Relaxed structures from a DFT study of In on Si's site at the Si core of the basal 30° Shockley partial in SiC (P63mc)

They can include metastable forms and reference structures, such as a clean host or a free molecule. Learned potentials proposed many of the starting structures, and made any amorphous part.

The defect in the perfect supercell (C448InSi447, charge +1, net moment 0.1 μB), relaxed in r2SCAN with forces of up to 0.10 eV/Å left:
896
Lattice="18.6574 -20.1532 -1.5388 18.6574 20.1532 1.5388 0 0 12.3107" pbc="T T T"
In 18.653 -20.136 -1.528
Si 17.765 -17.583 0.01
C 17.757 -15.697 0.021
Si 15.985 -15.097 0.003
Si 21.33 -15.096 0.004
C 15.987 -13.213 0.001
C 21.326 -13.212 0.006
Si 14.211 -12.588 -0.001
Si 19.546 -12.586 0.001
Si 24.877 -12.594 0.001
C 14.213 -10.696 0
C 19.546 -10.693 0.001
C 24.876 -10.7 0.001
Si 10.661 -10.077 0.001
Si 15.991 -10.072 0.001
Si 21.324 -10.072 0.002
Si 26.653 -10.078 0.001
C 10.662 -8.189 0.001
C 15.992 -8.185 0
C 21.323 -8.185 0
C 26.653 -8.189 -0.001
Si 7.11 -7.561 0.001
Si 12.439 -7.556 0.001
Si 17.769 -7.554 0.001
Si 23.1 -7.555 0
Si 28.43 -7.559 -0.001
C 7.111 -5.667 0.001
C 12.439 -5.662 0.001
C 17.769 -5.66 0
C 23.1 -5.662 -0.001
C 28.429 -5.665 -0.002
Si 5.334 -5.045 0.001
Si 10.663 -5.04 0.001
Si 15.992 -5.038 0
Si 21.323 -5.037 -0.001
Si 26.652 -5.04 -0.002
Si 31.982 -5.044 -0.003
C 5.337 -3.156 0.002
C 10.664 -3.151 0.002
C 26.652 -3.151 -0.002
C 31.98 -3.154 -0.003
C 15.993 -3.15 0.001
C 21.323 -3.15 -0.001
Si 3.557 -2.53 0.003
Si 8.888 -2.521 0.002
Si 14.217 -2.519 0.001
Si 19.546 -2.519 0
Si 24.875 -2.519 -0.002
Si 30.202 -2.521 -0.003
C 35.305 -0.713 -0.009
C 3.556 -0.633 0.007
C 8.89 -0.626 0.003
C 14.217 -0.625 0.001
C 19.546 -0.625 0
C 24.874 -0.625 -0.001
C 30.197 -0.627 -0.002
Si 5.335 -0.002 0.008
Si 10.665 -0.001 0.003
Si 15.994 -0.001 0.001
Si 21.323 -0.001 0
Si 26.65 -0.001 -0.001
C 18.657 -18.262 1.538
Si 20.435 -17.629 1.541
C 15.099 -15.735 1.54
C 20.433 -15.732 1.539
Si 18.656 -15.096 1.546
C 13.325 -13.224 1.539
C 18.66 -13.212 1.544
C 23.989 -13.225 1.541
Si 16.88 -12.588 1.539
Si 22.213 -12.588 1.542
C 11.549 -10.7 1.539
C 16.88 -10.695 1.54
C 22.212 -10.695 1.541
Si 13.326 -10.074 1.54
Si 18.658 -10.072 1.54
Si 23.989 -10.075 1.54
C 7.997 -8.191 1.54
C 13.327 -8.187 1.54
C 18.657 -8.184 1.539
C 23.988 -8.187 1.539
C 29.318 -8.191 1.538
Si 9.774 -7.559 1.54
Si 15.104 -7.555 1.54
Si 20.434 -7.554 1.539
Si 25.765 -7.557 1.538
C 9.775 -5.664 1.54
C 15.104 -5.661 1.539
C 20.434 -5.66 1.538
C 25.764 -5.663 1.537
C 31.093 -5.667 1.537
Si 7.998 -5.041 1.54
Si 13.328 -5.038 1.539
Si 18.657 -5.037 1.538
Si 23.988 -5.039 1.537
Si 29.317 -5.042 1.536
C 8 -3.153 1.541
C 13.328 -3.15 1.54
C 23.987 -3.15 1.538
C 29.316 -3.153 1.537
C 18.658 -3.149 1.539
Si 6.224 -2.522 1.542
Si 11.552 -2.52 1.54
Si 16.881 -2.519 1.539
Si 22.21 -2.519 1.538
Si 27.539 -2.52 1.536
Si 32.863 -2.524 1.538
C 6.227 -0.627 1.544
C 11.553 -0.625 1.541
C 16.881 -0.625 1.54
C 22.21 -0.625 1.538
C 27.537 -0.626 1.537
Si 8.002 -0.001 1.543
Si 13.329 -0.001 1.541
Si 18.658 -0.001 1.539
Si 23.987 -0.001 1.538
Si 29.313 0 1.538
Si 34.615 -0.004 1.549
C 2.666 1.889 1.543
C 7.999 1.887 1.542
C 13.328 1.887 1.54
C 18.658 1.887 1.539
C 23.987 1.887 1.538
C 29.316 1.887 1.538
C 34.649 1.891 1.537
Si 4.444 2.521 1.545
Si 9.776 2.519 1.541
Si 15.105 2.518 1.54
Si 20.434 2.518 1.539
Si 25.764 2.519 1.538
Si 31.093 2.52 1.538
C 4.446 4.417 1.543
C 9.774 4.413 1.54
C 15.104 4.412 1.539
C 20.434 4.412 1.538
C 25.765 4.413 1.538
C 31.094 4.415 1.538
Si 7.997 5.038 1.54
Si 13.327 5.035 1.539
Si 18.657 5.035 1.538
Si 23.988 5.036 1.538
Si 29.317 5.038 1.537
C 7.996 6.926 1.54
C 13.326 6.923 1.539
C 18.657 6.923 1.539
C 23.988 6.924 1.538
C 29.318 6.926 1.539
Si 11.55 7.555 1.539
Si 16.88 7.553 1.538
Si 22.211 7.554 1.538
Si 27.541 7.557 1.538
C 11.549 9.449 1.539
C 16.88 9.447 1.538
C 22.212 9.447 1.539
C 27.542 9.451 1.539
Si 13.326 10.071 1.538
Si 18.658 10.069 1.539
Si 23.989 10.071 1.539
C 13.325 11.959 1.538
C 18.657 11.956 1.538
C 23.991 11.958 1.539
Si 15.101 12.587 1.538
Si 20.434 12.588 1.54
C 15.1 14.48 1.537
C 20.434 14.483 1.54
Si 18.656 15.115 1.537
C 18.656 17.017 1.541
Si 16.836 17.607 1.529
C 32.835 -0.629 1.553
Si 2.696 -0.008 1.579
C 1.006 -0.71 1.734
Si 17.769 -17.629 3.078
C 17.768 -15.734 3.08
Si 15.99 -15.111 3.077
Si 21.323 -15.111 3.079
C 15.992 -13.223 3.078
C 21.324 -13.222 3.08
Si 14.214 -12.593 3.077
Si 19.548 -12.587 3.08
Si 24.878 -12.594 3.079
C 14.215 -10.699 3.078
C 19.547 -10.694 3.08
C 24.877 -10.7 3.078
Si 10.662 -10.077 3.079
Si 15.992 -10.073 3.079
Si 21.324 -10.072 3.079
Si 26.654 -10.078 3.078
C 10.662 -8.189 3.078
C 15.992 -8.186 3.078
C 21.323 -8.184 3.078
C 26.653 -8.189 3.077
Si 7.109 -7.561 3.079
Si 12.439 -7.557 3.079
Si 17.769 -7.554 3.078
Si 23.1 -7.555 3.078
Si 28.429 -7.56 3.077
C 7.111 -5.667 3.079
C 12.439 -5.663 3.079
C 17.769 -5.66 3.078
C 23.099 -5.661 3.077
C 28.429 -5.665 3.076
Si 5.334 -5.044 3.079
Si 10.663 -5.04 3.079
Si 15.992 -5.038 3.078
Si 21.322 -5.037 3.077
Si 26.652 -5.04 3.076
Si 31.98 -5.045 3.076
C 5.339 -3.156 3.082
C 10.664 -3.151 3.079
C 26.651 -3.151 3.076
C 31.977 -3.157 3.078
C 15.993 -3.15 3.078
C 21.323 -3.15 3.077
Si 3.565 -2.522 3.082
Si 8.888 -2.521 3.08
Si 14.217 -2.519 3.078
Si 19.546 -2.519 3.077
Si 24.874 -2.519 3.076
Si 30.201 -2.522 3.076
C 3.598 -0.627 3.105
C 8.89 -0.626 3.081
C 14.217 -0.625 3.079
C 19.546 -0.625 3.078
C 24.874 -0.625 3.076
C 30.193 -0.627 3.08
C 35.537 -0.632 3.075
Si 0.01 -0.005 3.111
Si 5.355 0 3.094
Si 10.666 -0.001 3.08
Si 15.994 -0.001 3.079
Si 21.322 -0.001 3.077
Si 26.65 0 3.077
Si 31.967 0.002 3.088
C 5.338 1.889 3.083
C 10.664 1.887 3.08
C 15.993 1.887 3.078
C 21.323 1.887 3.077
C 26.652 1.887 3.076
C 31.979 1.889 3.078
Si 7.112 2.521 3.082
Si 12.44 2.518 3.079
Si 17.77 2.517 3.078
Si 23.099 2.518 3.077
Si 28.428 2.52 3.077
Si 33.758 2.523 3.076
C 7.111 4.415 3.08
C 12.439 4.412 3.078
C 17.769 4.411 3.077
C 23.099 4.412 3.077
C 28.429 4.414 3.076
Si 5.333 5.04 3.08
Si 10.662 5.037 3.078
Si 15.992 5.035 3.077
Si 21.323 5.035 3.077
Si 26.652 5.037 3.076
Si 31.981 5.041 3.077
C 10.662 6.925 3.078
C 15.992 6.923 3.078
C 21.323 6.923 3.077
C 26.653 6.925 3.077
Si 8.885 7.557 3.078
Si 14.215 7.554 3.077
Si 19.546 7.553 3.077
Si 24.876 7.555 3.077
Si 30.206 7.559 3.077
C 14.214 9.448 3.077
C 19.546 9.447 3.077
C 24.877 9.449 3.078
C 8.884 9.451 3.078
Si 10.661 10.074 3.078
Si 15.992 10.07 3.077
Si 21.323 10.071 3.078
Si 26.654 10.074 3.078
C 15.991 11.958 3.077
C 21.324 11.959 3.078
Si 12.437 12.591 3.076
Si 17.769 12.588 3.077
Si 23.103 12.587 3.079
C 17.767 14.482 3.077
C 23.107 14.479 3.079
Si 15.986 15.098 3.079
Si 21.33 15.099 3.079
C 15.98 16.977 3.087
C 21.341 16.977 3.082
Si 19.568 17.611 3.109
C 18.654 -18.262 4.618
Si 20.434 -17.632 4.62
C 15.102 -15.738 4.616
C 20.434 -15.737 4.619
Si 18.657 -15.111 4.617
C 13.326 -13.225 4.616
C 18.658 -13.222 4.617
C 23.989 -13.226 4.618
Si 16.881 -12.592 4.616
Si 22.212 -12.592 4.617
C 11.55 -10.701 4.617
C 16.881 -10.697 4.617
C 22.212 -10.698 4.617
Si 13.327 -10.076 4.617
Si 18.658 -10.071 4.617
Si 23.989 -10.075 4.617
C 7.997 -8.191 4.617
C 13.327 -8.188 4.617
C 18.657 -8.184 4.617
C 23.988 -8.187 4.616
C 29.317 -8.191 4.615
Si 9.774 -7.559 4.618
Si 15.104 -7.555 4.617
Si 20.434 -7.554 4.617
Si 25.765 -7.558 4.616
C 9.775 -5.664 4.618
C 15.104 -5.661 4.617
C 20.434 -5.66 4.616
C 25.764 -5.663 4.615
C 31.092 -5.668 4.615
Si 7.999 -5.041 4.618
Si 13.328 -5.038 4.617
Si 18.657 -5.037 4.616
Si 23.987 -5.039 4.615
Si 29.315 -5.042 4.614
C 8.002 -3.153 4.62
C 13.329 -3.15 4.618
C 23.987 -3.15 4.615
C 29.314 -3.153 4.615
C 18.658 -3.149 4.617
Si 6.227 -2.521 4.62
Si 11.553 -2.52 4.618
Si 16.881 -2.519 4.617
Si 22.21 -2.519 4.615
Si 27.537 -2.52 4.614
Si 32.868 -2.523 4.613
C 0.89 -0.628 4.647
C 6.238 -0.627 4.629
C 11.554 -0.625 4.619
C 16.881 -0.625 4.617
C 22.21 -0.625 4.616
C 27.536 -0.626 4.616
C 32.866 -0.627 4.615
Si 2.672 -0.002 4.625
Si 8.008 -0.001 4.624
Si 13.33 -0.001 4.618
Si 18.658 -0.001 4.617
Si 23.986 -0.001 4.615
Si 29.311 0 4.619
Si 34.645 -0.002 4.614
C 2.666 1.888 4.62
C 8.001 1.888 4.62
C 13.329 1.887 4.617
C 18.658 1.887 4.616
C 23.987 1.887 4.615
C 29.315 1.888 4.615
C 34.647 1.888 4.614
Si 4.445 2.52 4.62
Si 9.777 2.519 4.619
Si 15.105 2.518 4.617
Si 20.434 2.518 4.616
Si 25.763 2.519 4.615
Si 31.092 2.522 4.617
C 4.443 4.415 4.619
C 9.775 4.413 4.618
C 15.104 4.411 4.617
C 20.434 4.412 4.616
C 25.764 4.413 4.615
C 31.093 4.415 4.616
Si 7.998 5.038 4.618
Si 13.327 5.035 4.617
Si 18.657 5.035 4.616
Si 23.987 5.036 4.615
Si 29.316 5.039 4.615
C 7.997 6.926 4.618
C 13.327 6.923 4.617
C 18.657 6.922 4.616
C 23.988 6.924 4.616
C 29.318 6.927 4.616
Si 11.55 7.555 4.617
Si 16.881 7.553 4.616
Si 22.211 7.554 4.616
Si 27.541 7.557 4.616
C 11.549 9.449 4.616
C 16.88 9.447 4.616
C 22.212 9.448 4.617
C 27.542 9.451 4.617
Si 13.326 10.071 4.616
Si 18.658 10.069 4.616
Si 23.989 10.072 4.617
C 13.324 11.959 4.615
C 18.657 11.957 4.616
C 23.99 11.96 4.618
Si 15.102 12.586 4.617
Si 20.435 12.588 4.618
C 15.098 14.478 4.618
C 20.435 14.481 4.618
Si 18.654 15.098 4.62
C 18.65 16.977 4.629
Si 16.879 17.624 4.613
Si 17.767 -17.629 6.158
C 17.768 -15.734 6.154
Si 15.99 -15.112 6.154
Si 21.322 -15.112 6.158
C 15.992 -13.223 6.155
C 21.324 -13.222 6.156
Si 14.214 -12.593 6.155
Si 19.548 -12.587 6.154
Si 24.877 -12.594 6.156
C 14.215 -10.699 6.156
C 19.547 -10.694 6.155
C 24.877 -10.7 6.156
Si 10.662 -10.077 6.156
Si 15.992 -10.073 6.156
Si 21.324 -10.072 6.155
Si 26.654 -10.078 6.156
C 10.662 -8.189 6.156
C 15.992 -8.186 6.155
C 21.323 -8.184 6.155
C 26.653 -8.189 6.155
Si 7.109 -7.56 6.156
Si 12.439 -7.557 6.156
Si 17.769 -7.554 6.156
Si 23.1 -7.556 6.155
Si 28.429 -7.56 6.154
C 7.109 -5.665 6.156
C 12.44 -5.663 6.156
C 17.769 -5.66 6.155
C 23.1 -5.661 6.154
C 28.428 -5.666 6.153
Si 5.332 -5.042 6.156
Si 10.663 -5.04 6.156
Si 15.992 -5.038 6.155
Si 21.323 -5.037 6.154
Si 26.651 -5.04 6.153
Si 31.98 -5.044 6.152
C 5.334 -3.153 6.158
C 10.665 -3.152 6.157
C 26.65 -3.152 6.153
C 31.979 -3.155 6.152
C 15.993 -3.15 6.156
C 21.323 -3.15 6.155
Si 3.557 -2.522 6.156
Si 8.89 -2.521 6.157
Si 14.217 -2.519 6.156
Si 19.546 -2.519 6.155
Si 24.873 -2.519 6.153
Si 30.202 -2.521 6.152
C 3.563 -0.627 6.161
C 8.895 -0.626 6.16
C 14.217 -0.625 6.157
C 19.546 -0.625 6.155
C 24.873 -0.625 6.154
C 30.201 -0.626 6.153
C 35.532 -0.628 6.154
Si 5.34 -0.001 6.161
Si 10.669 -0.001 6.159
Si 15.994 -0.001 6.157
Si 21.322 -0.001 6.155
Si 26.648 0 6.154
Si 31.979 -0.001 6.153
Si 37.306 0.004 6.157
C 5.333 1.888 6.159
C 10.665 1.887 6.157
C 15.993 1.887 6.156
C 21.323 1.887 6.155
C 26.651 1.887 6.154
C 31.981 1.888 6.153
Si 7.111 2.52 6.158
Si 12.441 2.518 6.157
Si 17.77 2.517 6.156
Si 23.099 2.518 6.155
Si 28.427 2.521 6.154
Si 33.759 2.521 6.155
C 7.109 4.414 6.157
C 12.439 4.412 6.156
C 17.769 4.411 6.155
C 23.1 4.412 6.154
C 28.428 4.414 6.154
Si 5.331 5.039 6.157
Si 10.663 5.037 6.156
Si 15.992 5.035 6.155
Si 21.323 5.035 6.154
Si 26.652 5.037 6.154
Si 31.982 5.04 6.154
C 10.662 6.925 6.156
C 15.992 6.922 6.155
C 21.323 6.923 6.155
C 26.653 6.925 6.155
Si 8.885 7.557 6.156
Si 14.215 7.553 6.155
Si 19.546 7.553 6.155
Si 24.876 7.555 6.155
Si 30.206 7.558 6.155
C 14.214 9.447 6.155
C 19.547 9.447 6.155
C 24.877 9.449 6.156
C 8.884 9.451 6.156
Si 10.661 10.073 6.155
Si 15.992 10.068 6.155
Si 21.324 10.071 6.156
Si 26.654 10.074 6.156
C 15.99 11.955 6.155
C 21.324 11.959 6.156
Si 12.437 12.591 6.154
Si 17.767 12.585 6.156
Si 23.101 12.591 6.156
C 17.764 14.476 6.157
C 23.1 14.486 6.156
Si 15.988 15.106 6.154
Si 21.322 15.11 6.155
C 15.987 16.996 6.154
C 21.324 17 6.157
Si 19.544 17.629 6.158
C 18.654 -18.262 7.697
Si 20.433 -17.629 7.7
C 15.099 -15.736 7.692
C 20.433 -15.732 7.698
Si 18.655 -15.097 7.689
C 13.325 -13.224 7.694
C 18.66 -13.212 7.69
C 23.989 -13.225 7.695
Si 16.88 -12.588 7.693
Si 22.213 -12.588 7.692
C 11.549 -10.7 7.694
C 16.88 -10.695 7.694
C 22.212 -10.695 7.693
Si 13.326 -10.075 7.694
Si 18.658 -10.072 7.694
Si 23.989 -10.075 7.694
C 7.997 -8.191 7.694
C 13.327 -8.187 7.694
C 18.657 -8.184 7.694
C 23.988 -8.187 7.694
C 29.317 -8.192 7.693
Si 9.774 -7.559 7.695
Si 15.104 -7.555 7.695
Si 20.434 -7.554 7.694
Si 25.765 -7.558 7.694
C 9.775 -5.664 7.695
C 15.104 -5.661 7.694
C 20.434 -5.66 7.694
C 25.764 -5.663 7.693
C 31.092 -5.668 7.691
Si 7.998 -5.041 7.694
Si 13.328 -5.038 7.694
Si 18.658 -5.037 7.694
Si 23.987 -5.039 7.693
Si 29.315 -5.042 7.691
C 8.001 -3.153 7.696
C 13.329 -3.15 7.696
C 23.987 -3.15 7.693
C 29.314 -3.154 7.69
C 18.658 -3.149 7.694
Si 6.225 -2.522 7.694
Si 11.553 -2.52 7.696
Si 16.881 -2.519 7.694
Si 22.21 -2.519 7.693
Si 27.537 -2.52 7.691
Si 32.866 -2.524 7.689
C 0.889 -0.63 7.666
C 6.233 -0.627 7.694
C 11.554 -0.625 7.697
C 16.882 -0.625 7.695
C 22.21 -0.625 7.694
C 27.534 -0.626 7.691
C 32.864 -0.628 7.689
Si 2.668 0 7.697
Si 8.007 0 7.697
Si 13.33 -0.001 7.697
Si 18.658 -0.001 7.695
Si 23.986 -0.001 7.694
Si 29.309 0 7.689
Si 34.642 -0.002 7.693
C 2.665 1.888 7.698
C 8 1.888 7.697
C 13.329 1.887 7.696
C 18.658 1.887 7.694
C 23.987 1.887 7.693
C 29.315 1.888 7.691
C 34.646 1.888 7.694
Si 4.444 2.52 7.698
Si 9.777 2.519 7.696
Si 15.105 2.518 7.695
Si 20.434 2.518 7.694
Si 25.763 2.519 7.693
Si 31.092 2.522 7.692
C 4.442 4.415 7.696
C 9.774 4.413 7.695
C 15.104 4.411 7.694
C 20.434 4.411 7.694
C 25.764 4.413 7.693
C 31.093 4.415 7.692
Si 7.998 5.038 7.695
Si 13.327 5.035 7.694
Si 18.658 5.035 7.694
Si 23.987 5.036 7.693
Si 29.316 5.039 7.692
C 7.997 6.926 7.695
C 13.326 6.923 7.694
C 18.658 6.922 7.694
C 23.988 6.924 7.694
C 29.318 6.927 7.694
Si 11.55 7.555 7.694
Si 16.881 7.552 7.694
Si 22.211 7.554 7.694
Si 27.541 7.557 7.693
C 11.549 9.449 7.694
C 16.881 9.446 7.694
C 22.212 9.448 7.694
C 27.542 9.451 7.694
Si 13.326 10.071 7.694
Si 18.658 10.068 7.694
Si 23.989 10.073 7.695
C 13.325 11.959 7.693
C 18.658 11.956 7.693
C 23.989 11.961 7.695
Si 15.102 12.588 7.693
Si 20.434 12.589 7.694
C 15.099 14.482 7.691
C 20.433 14.485 7.694
Si 18.654 15.104 7.693
C 18.653 16.992 7.693
Si 16.877 17.629 7.691
Si 17.762 -17.585 9.228
C 17.756 -15.697 9.214
Si 15.985 -15.097 9.228
Si 21.329 -15.097 9.232
C 15.986 -13.213 9.233
C 21.326 -13.213 9.23
Si 14.211 -12.588 9.233
Si 19.546 -12.587 9.233
Si 24.877 -12.594 9.234
C 14.213 -10.695 9.233
C 19.546 -10.694 9.233
C 24.876 -10.7 9.233
Si 10.661 -10.077 9.233
Si 15.991 -10.072 9.234
Si 21.324 -10.072 9.233
Si 26.653 -10.078 9.233
C 10.662 -8.189 9.233
C 15.992 -8.185 9.233
C 21.323 -8.185 9.233
C 26.653 -8.189 9.232
Si 7.109 -7.561 9.234
Si 12.439 -7.556 9.233
Si 17.769 -7.554 9.233
Si 23.1 -7.556 9.233
Si 28.43 -7.56 9.232
C 7.11 -5.666 9.234
C 12.439 -5.662 9.233
C 17.769 -5.66 9.233
C 23.1 -5.662 9.232
C 28.429 -5.665 9.231
Si 5.333 -5.045 9.233
Si 10.663 -5.04 9.233
Si 15.993 -5.038 9.233
Si 21.323 -5.038 9.232
Si 26.652 -5.04 9.231
Si 31.98 -5.046 9.228
C 5.338 -3.156 9.234
C 10.664 -3.151 9.235
C 26.651 -3.151 9.231
C 31.976 -3.158 9.226
C 15.993 -3.15 9.234
C 21.323 -3.15 9.232
Si 3.561 -2.525 9.231
Si 8.888 -2.52 9.235
Si 14.217 -2.519 9.234
Si 19.546 -2.519 9.233
Si 24.874 -2.519 9.231
Si 30.2 -2.522 9.227
C 3.587 -0.629 9.219
C 8.889 -0.626 9.237
C 14.218 -0.625 9.235
C 19.546 -0.625 9.233
C 24.874 -0.625 9.232
C 30.189 -0.627 9.224
C 35.532 -0.635 9.231
Si 0.001 -0.003 9.204
Si 5.352 0.002 9.234
Si 10.666 -0.001 9.236
Si 15.994 -0.001 9.234
Si 21.323 -0.001 9.233
Si 26.65 -0.001 9.231
Si 31.961 0.001 9.218
C 5.335 1.889 9.236
C 10.663 1.887 9.235
C 15.993 1.887 9.234
C 21.323 1.887 9.232
C 26.652 1.887 9.231
C 31.977 1.889 9.228
Si 7.112 2.521 9.236
Si 12.441 2.518 9.235
Si 17.77 2.517 9.233
Si 23.099 2.518 9.233
Si 28.428 2.52 9.232
Si 33.757 2.522 9.233
C 7.11 4.415 9.234
C 12.439 4.412 9.234
C 17.769 4.411 9.233
C 23.1 4.412 9.232
C 28.429 4.413 9.232
Si 5.332 5.04 9.233
Si 10.662 5.037 9.234
Si 15.992 5.035 9.233
Si 21.323 5.035 9.232
Si 26.652 5.037 9.232
Si 31.981 5.04 9.231
C 10.661 6.925 9.234
C 15.992 6.922 9.233
C 21.323 6.923 9.233
C 26.653 6.925 9.232
Si 8.885 7.557 9.233
Si 14.215 7.553 9.233
Si 19.546 7.553 9.232
Si 24.876 7.555 9.232
Si 30.206 7.559 9.232
C 14.214 9.447 9.233
C 19.547 9.447 9.233
C 24.877 9.449 9.233
C 8.884 9.451 9.233
Si 10.661 10.073 9.233
Si 15.991 10.068 9.232
Si 21.323 10.071 9.233
Si 26.654 10.074 9.233
C 15.99 11.955 9.231
C 21.324 11.959 9.232
Si 12.437 12.591 9.232
Si 17.767 12.584 9.231
Si 23.1 12.591 9.234
C 17.763 14.475 9.228
C 23.1 14.487 9.234
Si 15.987 15.105 9.228
Si 21.322 15.109 9.233
C 15.986 16.995 9.227
C 21.323 16.999 9.234
Si 19.543 17.627 9.227
C 1.002 -0.714 10.57
C 32.827 -0.629 10.747
C 18.658 -18.023 10.772
Si 20.444 -17.583 10.779
C 15.104 -15.732 10.772
C 20.458 -15.697 10.775
Si 18.657 -15.108 10.772
C 13.325 -13.223 10.772
C 18.658 -13.216 10.773
C 23.989 -13.224 10.773
Si 16.879 -12.587 10.772
Si 22.212 -12.588 10.773
C 11.549 -10.7 10.772
C 16.88 -10.694 10.772
C 22.212 -10.695 10.773
Si 13.325 -10.073 10.772
Si 18.658 -10.071 10.773
Si 23.989 -10.075 10.773
C 7.997 -8.191 10.772
C 13.326 -8.186 10.772
C 18.657 -8.184 10.772
C 23.988 -8.187 10.772
C 29.317 -8.191 10.771
Si 9.774 -7.559 10.773
Si 15.104 -7.555 10.773
Si 20.434 -7.554 10.772
Si 25.765 -7.557 10.772
C 9.775 -5.664 10.773
C 15.104 -5.661 10.772
C 20.434 -5.66 10.771
C 25.765 -5.663 10.771
C 31.093 -5.667 10.769
Si 7.998 -5.041 10.772
Si 13.327 -5.038 10.772
Si 18.657 -5.037 10.771
Si 23.988 -5.039 10.771
Si 29.317 -5.042 10.769
C 8 -3.153 10.774
C 13.328 -3.15 10.773
C 23.987 -3.15 10.771
C 29.316 -3.153 10.769
C 18.658 -3.149 10.772
Si 6.223 -2.522 10.774
Si 11.552 -2.52 10.773
Si 16.881 -2.519 10.772
Si 22.21 -2.519 10.771
Si 27.539 -2.52 10.77
Si 32.861 -2.524 10.761
C 6.226 -0.627 10.777
C 11.553 -0.625 10.774
C 16.882 -0.625 10.773
C 22.21 -0.625 10.771
C 27.537 -0.626 10.77
Si 2.694 -0.002 10.761
Si 8.002 -0.001 10.777
Si 13.329 -0.001 10.774
Si 18.658 -0.001 10.772
Si 23.987 -0.001 10.771
Si 29.312 -0.001 10.768
Si 34.604 -0.007 10.761
C 2.664 1.891 10.777
C 7.998 1.887 10.775
C 13.328 1.887 10.773
C 18.658 1.887 10.772
C 23.988 1.887 10.771
C 29.316 1.887 10.77
C 34.647 1.889 10.77
Si 4.444 2.522 10.775
Si 9.776 2.519 10.774
Si 15.105 2.518 10.773
Si 20.434 2.518 10.772
Si 25.764 2.519 10.771
Si 31.093 2.52 10.77
C 4.446 4.417 10.772
C 9.774 4.413 10.773
C 15.104 4.411 10.772
C 20.434 4.412 10.771
C 25.765 4.412 10.771
C 31.094 4.414 10.771
Si 7.997 5.038 10.773
Si 13.327 5.035 10.772
Si 18.657 5.035 10.771
Si 23.988 5.036 10.771
Si 29.318 5.038 10.771
C 7.996 6.926 10.773
C 13.326 6.923 10.772
C 18.657 6.922 10.772
C 23.988 6.924 10.771
C 29.318 6.926 10.771
Si 11.55 7.555 10.772
Si 16.88 7.553 10.771
Si 22.211 7.554 10.771
Si 27.541 7.557 10.771
C 11.549 9.449 10.772
C 16.88 9.446 10.771
C 22.212 9.448 10.772
C 27.542 9.451 10.772
Si 13.326 10.07 10.771
Si 18.657 10.069 10.772
Si 23.989 10.072 10.772
C 13.324 11.958 10.77
C 18.657 11.957 10.771
C 23.99 11.96 10.771
Si 15.101 12.585 10.768
Si 20.435 12.587 10.771
C 15.098 14.476 10.765
C 20.434 14.48 10.771
Si 18.651 15.095 10.765
C 18.648 16.973 10.757
Si 16.875 17.619 10.767
Si 31.974 -0.001 12.307
C 5.332 1.887 12.314
C 10.663 1.887 12.313
C 15.993 1.887 12.311
C 21.323 1.887 12.31
C 26.652 1.887 12.309
C 31.981 1.888 12.309
Si 7.11 2.519 12.314
Si 12.44 2.518 12.312
Si 17.77 2.518 12.311
Si 23.099 2.518 12.31
Si 28.428 2.519 12.309
Si 33.761 2.524 12.31
C 7.109 4.414 12.313
C 12.439 4.412 12.311
C 17.769 4.411 12.31
C 23.1 4.412 12.31
C 28.43 4.413 12.31
Si 5.332 5.04 12.312
Si 10.662 5.037 12.311
Si 15.992 5.035 12.31
Si 21.323 5.035 12.31
Si 26.653 5.037 12.309
Si 31.983 5.041 12.309
C 10.661 6.925 12.311
C 15.992 6.923 12.311
C 21.323 6.923 12.31
C 26.653 6.925 12.31
Si 8.884 7.557 12.311
Si 14.215 7.554 12.31
Si 19.546 7.553 12.31
Si 24.877 7.555 12.31
Si 30.206 7.559 12.31
C 14.214 9.448 12.31
C 19.546 9.447 12.31
C 24.877 9.449 12.31
C 8.884 9.451 12.311
Si 10.661 10.074 12.311
Si 15.992 10.07 12.31
Si 21.323 10.07 12.311
Si 26.654 10.074 12.311
C 15.991 11.958 12.309
C 21.324 11.959 12.311
Si 12.437 12.591 12.309
Si 17.769 12.588 12.311
Si 23.103 12.587 12.312
C 17.767 14.482 12.31
C 23.106 14.479 12.312
Si 15.985 15.096 12.302
Si 21.328 15.097 12.311
C 15.978 16.974 12.294
C 21.339 16.977 12.311
Si 19.562 17.604 12.272
